Relaxed structures: Fm-3m Ir(110) on Pa-3 RuTe2(110)

6 cells of Ir(110) on 1 of RuTe2(110), with [1-1-1] along [001]; the film is strained by −3.3% and −3.3% in the plane and +2.6% along its normal. The learned potential PET-MAD placed the film on the substrate, for up to three pairs of terminations. DFT then relaxed up to 6 Å on each side of the interface, with the rest of the substrate held and the rest of the film rigid, and the same atoms of each slab alone.

The interface (54 Ir, 20 Ru and 40 Te atoms), relaxed in r2SCAN+rVV10:
114
Lattice="6.4169 0 0 0 9.0749 0 0 0 48" pbc="T T F"
Te 2.891 9.025 6.614
Te 5.699 1.114 7.668
Te 0.91 3.412 7.712
Ru 3.205 2.182 7.885
Ru 3.142 6.891 7.941
Te 4.08 4.56 8.753
Te 0.74 6.814 8.786
Te 2.368 1.148 10.037
Ru 0.025 4.544 10
Ru 6.405 9.067 9.996
Te 4.03 7.927 10.052
Te 5.598 2.277 11.095
Te 2.407 4.547 11.12
Ru 3.208 2.269 12.265
Te 5.603 5.655 12.265
Ru 3.208 6.806 12.265
Te 0.814 7.957 12.265
Te 4.022 0 13.383
Te 0.814 2.269 13.416
Ru 0 0 14.534
Te 4.022 3.386 14.534
Ru 0 4.537 14.534
Te 2.395 5.688 14.534
Te 2.395 0 15.685
Te 5.603 6.806 15.651
Te 5.603 1.118 16.802
Ru 3.208 2.269 16.802
Te 0.814 3.42 16.802
Ru 3.208 6.806 16.802
Te 4.022 4.537 17.92
Te 0.814 6.806 17.953
Ru 0 0 19.071
Te 2.395 1.151 19.071
Ru 0 4.537 19.071
Te 4.022 7.924 19.071
Te 5.603 2.269 20.189
Te 2.395 4.537 20.222
Ru 3.208 2.269 21.34
Te 5.603 5.655 21.34
Ru 3.208 6.806 21.34
Te 0.814 7.957 21.34
Te 4.022 0 22.457
Te 0.814 2.269 22.491
Ru 6.407 -0.001 23.605
Te 4.018 3.395 23.619
Ru 6.416 4.541 23.605
Te 2.388 5.698 23.603
Te 5.607 6.803 24.742
Te 2.379 9.073 24.755
Te 5.579 1.105 25.84
Ru 3.179 2.263 25.89
Te 0.779 3.448 25.862
Ru 3.189 6.802 25.88
Te 3.849 4.558 27.049
Te 0.85 6.796 27.113
Te 2.425 1.094 28.131
Ru 6.18 4.664 28.099
Ru 0.03 9.048 28.139
Te 4.09 7.821 28.166
Te 5.712 2.362 28.996
Ir 3.36 1.984 30.391
Ir 1.247 3.531 30.421
Ir 5.545 5.127 30.415
Ir 3.38 6.59 30.388
Ir 1.202 8.04 30.42
Ir 5.497 0.391 30.585
Ir 3.39 4.302 31.707
Ir 1.24 1.235 31.818
Ir 5.512 2.787 31.842
Ir 1.245 5.796 31.763
Ir 5.517 7.252 31.833
Ir 3.344 8.803 31.811
Ir 5.497 0.495 33.221
Ir 3.37 2.012 33.168
Ir 1.252 3.522 33.169
Ir 5.511 5.016 33.242
Ir 3.371 6.534 33.181
Ir 1.228 8.046 33.207
Ir 1.231 1.247 34.601
Ir 5.512 2.757 34.611
Ir 3.37 4.272 34.594
Ir 1.234 5.779 34.598
Ir 5.508 7.296 34.611
Ir 3.371 8.808 34.601
Ir 5.511 0.488 35.989
Ir 3.372 2.001 35.989
Ir 1.233 3.513 35.989
Ir 5.511 5.026 35.989
Ir 3.372 6.538 35.989
Ir 1.233 8.051 35.989
Ir 1.233 1.245 37.337
Ir 5.511 2.757 37.337
Ir 3.372 4.27 37.337
Ir 1.233 5.782 37.337
Ir 5.511 7.295 37.337
Ir 3.372 8.807 37.337
Ir 5.512 0.49 38.74
Ir 3.373 2.002 38.74
Ir 1.234 3.515 38.74
Ir 5.512 5.027 38.74
Ir 3.373 6.54 38.74
Ir 1.234 8.052 38.74
Ir 1.236 1.246 40.163
Ir 5.514 2.758 40.163
Ir 3.375 4.271 40.163
Ir 1.236 5.783 40.163
Ir 5.514 7.296 40.163
Ir 3.375 8.808 40.163
Ir 5.514 0.491 41.43
Ir 3.375 2.004 41.43
Ir 1.236 3.516 41.43
Ir 5.514 5.029 41.43
Ir 3.375 6.541 41.43
Ir 1.236 8.054 41.43

The slab of Pa-3 RuTe2(110) alone (20 Ru and 40 Te atoms), relaxed in r2SCAN+rVV10:
60
Lattice="6.4169 0 0 0 9.0749 0 0 0 35.84" pbc="T T F"
Te 2.891 9.025 6.597
Te 5.699 1.114 7.651
Te 0.91 3.412 7.695
Ru 3.205 2.182 7.868
Ru 3.142 6.891 7.924
Te 4.08 4.56 8.736
Te 0.74 6.814 8.768
Te 2.368 1.148 10.02
Ru 0.025 4.544 9.983
Te 4.03 7.927 10.035
Ru 6.405 9.067 9.979
Te 5.598 2.277 11.078
Te 2.407 4.547 11.103
Ru 3.208 2.269 12.248
Te 5.603 5.655 12.248
Ru 3.208 6.806 12.248
Te 0.814 7.957 12.248
Te 4.022 0 13.366
Te 0.814 2.269 13.399
Ru 0 0 14.517
Te 4.022 3.386 14.517
Ru 0 4.537 14.517
Te 2.395 5.688 14.517
Te 5.603 6.806 15.634
Te 2.395 0 15.668
Te 5.603 1.118 16.785
Ru 3.208 2.269 16.785
Te 0.814 3.42 16.785
Ru 3.208 6.806 16.785
Te 4.022 4.537 17.903
Te 0.814 6.806 17.936
Ru 0 0 19.054
Te 2.395 1.151 19.054
Ru 0 4.537 19.054
Te 4.022 7.924 19.054
Te 5.603 2.269 20.172
Te 2.395 4.537 20.205
Ru 3.208 2.269 21.323
Te 5.603 5.655 21.323
Ru 3.208 6.806 21.323
Te 0.814 7.957 21.323
Te 4.022 0 22.44
Te 0.814 2.269 22.474
Te 4.02 3.396 23.601
Ru 0.003 4.544 23.576
Te 2.405 5.698 23.604
Ru 0 9.068 23.596
Te 5.619 6.795 24.719
Te 2.401 0.004 24.757
Te 5.569 1.13 25.821
Te 0.797 3.434 25.806
Ru 3.184 2.279 25.871
Ru 3.242 6.809 25.882
Te 0.867 6.824 27.04
Te 3.934 4.515 27.124
Ru 6.376 4.478 27.929
Ru 6.376 0.088 27.965
Te 4.126 7.9 28.141
Te 2.474 1.154 28.177
Te 6.124 2.318 29.195

The strained slab of Fm-3m Ir(110) alone (54 Ir atoms), relaxed in r2SCAN+rVV10:
54
Lattice="6.4169 0 0 0 9.0749 0 0 0 24" pbc="T T F"
Ir 5.471 0.516 6.552
Ir 3.332 2.029 6.552
Ir 1.193 3.542 6.552
Ir 5.471 5.054 6.552
Ir 3.332 6.566 6.552
Ir 1.193 8.079 6.552
Ir 1.193 1.273 7.817
Ir 5.471 2.785 7.817
Ir 3.332 4.298 7.817
Ir 1.193 5.81 7.817
Ir 5.471 7.323 7.817
Ir 3.332 8.835 7.817
Ir 5.47 0.517 9.25
Ir 3.331 2.029 9.25
Ir 1.192 3.542 9.25
Ir 5.47 5.054 9.25
Ir 3.331 6.567 9.25
Ir 1.192 8.079 9.25
Ir 1.191 1.274 10.639
Ir 5.469 2.786 10.639
Ir 3.33 4.298 10.639
Ir 1.191 5.811 10.639
Ir 5.469 7.323 10.639
Ir 3.33 8.836 10.639
Ir 5.469 0.517 12.009
Ir 3.33 2.03 12.009
Ir 1.191 3.542 12.009
Ir 5.469 5.055 12.009
Ir 3.33 6.567 12.009
Ir 1.191 8.08 12.009
Ir 1.191 1.274 13.357
Ir 5.469 2.786 13.357
Ir 3.33 4.299 13.357
Ir 1.191 5.811 13.357
Ir 5.469 7.324 13.357
Ir 3.33 8.836 13.357
Ir 5.47 0.519 14.76
Ir 3.331 2.031 14.76
Ir 1.192 3.544 14.76
Ir 5.47 5.056 14.76
Ir 3.331 6.569 14.76
Ir 1.192 8.081 14.76
Ir 1.194 1.275 16.183
Ir 5.472 2.787 16.183
Ir 3.333 4.3 16.183
Ir 1.194 5.812 16.183
Ir 5.472 7.325 16.183
Ir 3.333 8.837 16.183
Ir 5.472 0.52 17.45
Ir 3.333 2.033 17.45
Ir 1.194 3.546 17.45
Ir 5.472 5.058 17.45
Ir 3.333 6.571 17.45
Ir 1.194 8.083 17.45
